Relaxed surfaces of Pd3Au (Pm-3m)

Miller indices refer to the conventional cell with roughly a = 4.0 Å. A slab's termination, or an adsorbate's site, needn't be the most stable one. Unless it was free, the lattice is the bulk crystal's, which may come from another functional.

A (111) slab (5 Au and 15 Pd atoms, net moment 4.1 μB), relaxed in r2SCAN:
20
Lattice="5.6058 0 0 2.8029 4.8547 0 0 0 23.4342" pbc="T T F"
Au 5.606 3.236 7.086
Pd 1.394 0.805 7.168
Pd 4.211 0.805 7.168
Pd 2.803 3.245 7.168
Au 2.803 1.618 9.439
Pd 5.606 1.624 9.438
Pd 4.21 4.043 9.438
Pd 7.002 4.043 9.438
Au 0 0 11.717
Pd 2.803 0 11.717
Pd 1.401 2.427 11.717
Pd 4.204 2.427 11.717
Pd 1.407 0.812 13.996
Pd 4.199 0.812 13.996
Pd 2.803 3.23 13.996
Au 5.606 3.236 13.996
Au 2.803 1.618 16.348
Pd 5.606 1.61 16.266
Pd 4.197 4.05 16.266
Pd 7.014 4.05 16.266

A (221) slab (16 Au and 48 Pd atoms, net moment 11.5 μB), relaxed in r2SCAN:
64
Lattice="5.6058 0 0 0 16.8173 0 0 0 24.8503" pbc="T T F"
Pd 1.379 1.234 7.317
Pd 4.227 1.234 7.317
Au 2.803 15.752 7.776
Au 0 7.414 7.85
Pd 2.803 7.401 7.902
Pd 0 15.769 7.867
Pd 1.391 5.122 8.505
Pd 4.214 5.122 8.505
Pd 1.409 13.505 8.51
Pd 4.197 13.505 8.51
Au 2.803 2.838 9.038
Au 0 11.207 9.034
Pd 0 2.84 9.079
Pd 2.803 11.235 9.114
Pd 1.401 8.926 9.705
Pd 4.205 8.926 9.705
Pd 1.411 0.453 9.831
Pd 4.195 0.453 9.831
Pd 0 6.569 10.484
Au 2.803 6.565 10.478
Au 0 14.924 10.487
Pd 2.803 14.931 10.484
Pd 1.408 4.197 11.105
Pd 4.198 4.197 11.105
Pd 1.399 12.602 11.127
Pd 4.206 12.602 11.127
Pd 0 10.269 11.721
Au 2.803 10.261 11.727
Au 0 1.881 11.761
Pd 2.803 1.878 11.758
Pd 1.399 7.946 12.423
Pd 4.207 7.946 12.423
Pd 1.399 16.346 12.427
Pd 4.207 16.346 12.427
Au 0 5.593 13.09
Pd 2.803 5.597 13.092
Pd 0 14.023 13.13
Au 2.803 14.03 13.123
Pd 1.408 3.277 13.745
Pd 4.198 3.277 13.745
Pd 1.399 11.69 13.724
Pd 4.206 11.69 13.724
Pd 0 0.905 14.366
Au 2.803 0.91 14.372
Au 0 9.368 14.363
Pd 2.803 9.361 14.367
Pd 1.411 7.021 15.019
Pd 4.195 7.021 15.019
Pd 1.401 15.366 15.146
Pd 4.205 15.366 15.146
Pd 2.803 13.056 15.736
Pd 0 4.635 15.771
Au 2.803 4.636 15.812
Au 0 13.085 15.816
Pd 1.391 2.352 16.346
Pd 4.214 2.352 16.346
Pd 1.409 10.787 16.34
Pd 4.197 10.787 16.34
Pd 2.803 0.073 16.948
Au 0 0.06 17
Pd 0 8.523 16.984
Au 2.803 8.539 17.074
Pd 1.379 6.24 17.534
Pd 4.227 6.24 17.534

A (100) slab (3 Au and 9 Pd atoms, net moment 1.5 μB), relaxed in r2SCAN with the first 4 atoms held:
12
Lattice="3.9639 0 0 0 3.9639 0 0 0 24.1897" pbc="T T F"
Au 0 0 11.104
Pd 1.982 1.982 11.104
Pd 1.982 0 13.086
Pd 0 1.982 13.086
Au 0 0 7.123
Pd 1.982 1.982 7.197
Pd 1.982 0 9.129
Pd 0 1.982 9.129
Au 0 0 15.066
Pd 1.982 1.982 15.06
Pd 1.982 0 17.013
Pd 0 1.982 17.013

A (110) slab (8 Au and 24 Pd atoms, net moment 6.1 μB), relaxed in r2SCAN:
32
Lattice="5.6058 0 0 0 7.9277 0 0 0 25.4915" pbc="T T F"
Pd 1.42 5.946 7.363
Pd 4.186 5.946 7.363
Au 0 0.076 8.49
Au 0 3.888 8.49
Pd 2.803 0.024 8.583
Pd 2.803 3.94 8.583
Pd 1.402 1.982 9.875
Pd 4.204 1.982 9.875
Pd 1.389 5.946 10.006
Pd 4.216 5.946 10.006
Pd 0 0.031 11.332
Pd 0 3.933 11.332
Au 2.803 0.033 11.358
Au 2.803 3.931 11.358
Pd 1.407 5.946 12.739
Pd 4.199 5.946 12.739
Pd 1.396 1.982 12.752
Pd 4.21 1.982 12.752
Au 0 3.997 14.133
Au 0 7.895 14.133
Pd 2.803 3.995 14.159
Pd 2.803 7.897 14.159
Pd 1.413 1.982 15.486
Pd 4.192 1.982 15.486
Pd 1.401 5.946 15.616
Pd 4.205 5.946 15.616
Pd 0 3.988 16.909
Pd 0 7.904 16.909
Au 2.803 4.04 17.002
Au 2.803 7.852 17.002
Pd 1.383 1.982 18.129
Pd 4.223 1.982 18.129
